Relaxed structures from a DFT study of Bi on P's site at the coherent twin boundary on (111) in InP (F-43m); a rotation twin

They can include metastable forms, forms that only their symmetry keeps from distorting, and reference structures, such as a clean host or a free molecule. Many lattices were held, and may come from another functional. Learned potentials proposed many of the starting structures, and made any amorphous part.

A periodic cell with the fault and a point defect at one site (1 Bi, 120 In and 119 P atoms), relaxed in r2SCAN:
240
Lattice="12.6145 -7.283 0 0 14.566 0 0 0 34.3467" pbc="T T T"
P 6.307 -3.641 2.563
P 10.512 -3.642 2.564
P 0 0 2.562
P 4.205 0.001 2.564
P 8.41 0 2.556
P 2.103 3.641 2.564
P 6.309 3.642 2.563
P 10.513 3.641 2.564
P 0 7.282 2.563
P 4.205 7.283 2.556
P 8.41 7.284 2.564
P 2.102 10.924 2.564
In 8.409 -4.854 3.418
In 2.102 -1.213 3.419
In 6.31 -1.212 3.415
In 10.51 -1.213 3.415
In 0.001 2.427 3.419
In 4.207 2.429 3.418
In 8.411 2.425 3.415
In 2.105 6.07 3.415
In 6.306 6.071 3.415
In 10.513 6.07 3.419
In 0.001 9.709 3.418
In 4.205 9.708 3.415
P 8.408 -4.854 5.991
P 2.105 -1.215 5.991
P 6.314 -1.211 5.986
P 10.507 -1.21 5.986
P 0 2.43 5.991
P 4.208 2.429 5.991
P 8.409 2.421 5.986
P 2.108 6.073 5.986
P 6.302 6.072 5.986
P 10.511 6.068 5.991
P 0.001 9.708 5.991
P 4.206 9.704 5.986
In 10.51 -6.068 6.848
In 4.214 -2.433 6.833
In 2.106 1.215 6.848
In 0 4.866 6.833
In 8.401 4.85 6.833
In 0.001 12.135 6.848
In 8.411 -2.428 6.855
In 6.307 1.213 6.855
In 10.513 1.215 6.855
In 4.204 4.855 6.855
In 2.103 8.498 6.855
In 6.309 8.496 6.855
P 10.511 -6.069 9.427
P 4.228 -2.442 9.408
P 8.414 -2.428 9.436
P 2.103 1.213 9.427
P 6.305 1.21 9.436
P 10.51 1.217 9.437
P 8.387 4.842 9.408
P 0 4.882 9.407
P 4.201 4.854 9.436
P 2.105 8.5 9.436
P 6.31 8.493 9.436
P 0 12.137 9.427
In 2.129 -1.23 10.244
In 0 2.458 10.245
In 10.486 6.053 10.246
In 8.412 -4.856 10.29
In 6.31 -1.217 10.292
In 10.513 -1.21 10.292
In 4.202 2.426 10.29
In 8.405 2.426 10.292
In 2.102 6.072 10.292
In 6.304 6.066 10.292
In 0 9.713 10.29
In 4.209 9.709 10.292
P 2.141 -1.237 12.809
P 0 2.473 12.81
P 10.475 6.049 12.81
P 8.405 -4.852 12.867
P 6.307 -1.213 12.867
P 10.513 -1.214 12.867
P 4.21 2.43 12.867
P 8.411 2.43 12.867
P 2.103 6.068 12.867
P 6.31 6.069 12.866
P 0 9.705 12.867
P 4.205 9.712 12.866
In 0.002 0.002 13.484
In 6.303 -3.639 13.731
In 10.506 -3.644 13.728
In 4.206 0.006 13.727
In 8.41 0.001 13.719
In 2.109 3.639 13.727
In 6.311 3.644 13.731
In 10.518 3.639 13.727
In 0.001 7.278 13.731
In 4.206 7.283 13.719
In 8.409 7.29 13.727
In 2.097 10.919 13.727
P 6.297 -3.635 16.307
P 10.478 -3.587 16.306
Bi 0 -0.001 16.295
P 4.269 0 16.306
P 8.41 0 16.294
P 6.318 3.647 16.307
P 10.48 3.585 16.306
P 2.136 3.696 16.306
P -0.001 7.269 16.307
P 4.204 7.283 16.294
P 8.344 7.285 16.306
P 2.133 10.867 16.306
In 4.197 -2.424 17.174
In 8.379 -2.401 17.171
In 6.345 1.226 17.171
In 10.504 1.174 17.171
In 2.286 1.32 17.248
In 0 4.846 17.174
In 4.236 4.882 17.172
In 8.416 4.859 17.174
In 2.109 8.455 17.171
In 6.267 8.511 17.172
In 10.326 8.601 17.247
In 0 11.925 17.247
P 4.206 -2.428 19.747
P 8.401 -2.424 19.749
P 6.314 1.221 19.749
P 10.514 1.205 19.749
P 0 4.857 19.748
P 4.214 4.858 19.749
P 8.409 4.855 19.748
P 2.1 8.488 19.749
P 6.301 8.504 19.749
P 10.477 -6.048 19.805
P 2.138 1.234 19.805
P 0 12.098 19.805
In 8.38 -4.838 20.65
In 2.107 -1.217 20.606
In 6.305 -1.206 20.608
In 10.507 -1.22 20.609
In 0 2.433 20.605
In 4.234 2.445 20.65
In 8.417 2.426 20.609
In 2.108 6.063 20.608
In 6.31 6.077 20.608
In 10.508 6.067 20.606
In 0 9.677 20.649
In 4.196 9.709 20.608
P 8.395 -4.847 23.214
P 2.103 -1.214 23.182
P 6.305 -1.211 23.183
P 10.51 -1.217 23.183
P 0 2.429 23.182
P 4.219 2.436 23.214
P 8.413 2.428 23.183
P 2.104 6.066 23.183
P 6.31 6.072 23.183
P 10.511 6.069 23.182
P 0 9.695 23.214
P 4.201 9.711 23.183
In 10.512 -3.642 24.048
In 0 0 24.041
In 4.204 0 24.048
In 8.409 0 24.046
In 2.102 3.641 24.048
In 10.512 3.642 24.049
In 4.205 7.283 24.045
In 8.41 7.283 24.048
In 2.102 10.925 24.048
In 6.293 -3.633 24.059
In 6.321 3.65 24.059
In 0 7.267 24.059
P 6.302 -3.638 26.635
P 10.512 -3.642 26.628
P 0 0 26.623
P 4.204 0 26.628
P 8.41 0 26.626
P 2.102 3.641 26.628
P 6.313 3.645 26.636
P 10.512 3.642 26.628
P 0 7.277 26.635
P 4.205 7.283 26.626
P 8.41 7.283 26.628
P 2.102 10.925 26.628
In 8.408 -4.854 27.478
In 2.101 -1.213 27.481
In 6.307 -1.21 27.485
In 10.51 -1.216 27.485
In 0 2.427 27.481
In 4.206 2.429 27.478
In 8.413 2.427 27.485
In 2.105 6.067 27.485
In 6.308 6.073 27.485
In 10.514 6.07 27.481
In 0 9.709 27.478
In 4.202 9.71 27.485
P 8.41 -4.855 30.051
P 2.102 -1.213 30.053
P 6.307 -1.213 30.056
P 10.511 -1.214 30.056
P 0 2.427 30.053
P 4.205 2.428 30.051
P 8.41 2.427 30.056
P 2.103 6.069 30.056
P 6.307 6.07 30.056
P 10.513 6.07 30.053
P 0 9.711 30.052
P 4.204 9.71 30.056
In 10.512 -6.068 30.908
In 4.204 -2.427 30.908
In 8.409 -2.429 30.909
In 2.103 1.214 30.908
In 6.306 1.215 30.909
In 10.514 1.214 30.909
In 0 4.855 30.909
In 4.205 4.854 30.909
In 8.411 4.856 30.909
In 2.101 8.497 30.909
In 6.308 8.498 30.909
In 0 12.138 30.908
P 10.512 -6.069 33.481
P 4.204 -2.427 33.482
P 8.41 -2.429 33.481
P 2.103 1.214 33.481
P 6.306 1.215 33.481
P 10.513 1.215 33.482
P 0 4.855 33.482
P 4.205 4.854 33.481
P 8.41 4.856 33.482
P 2.101 8.498 33.482
P 6.308 8.497 33.481
P 0 12.138 33.481
In 6.307 -3.641 34.337
In 10.513 -3.642 34.338
In 0 0 34.336
In 4.205 0 34.338
In 8.41 0 34.331
In 2.102 3.641 34.338
In 6.308 3.642 34.337
In 10.513 3.642 34.338
In 0 7.282 34.337
In 4.205 7.283 34.331
In 8.411 7.283 34.338
In 2.102 10.925 34.338
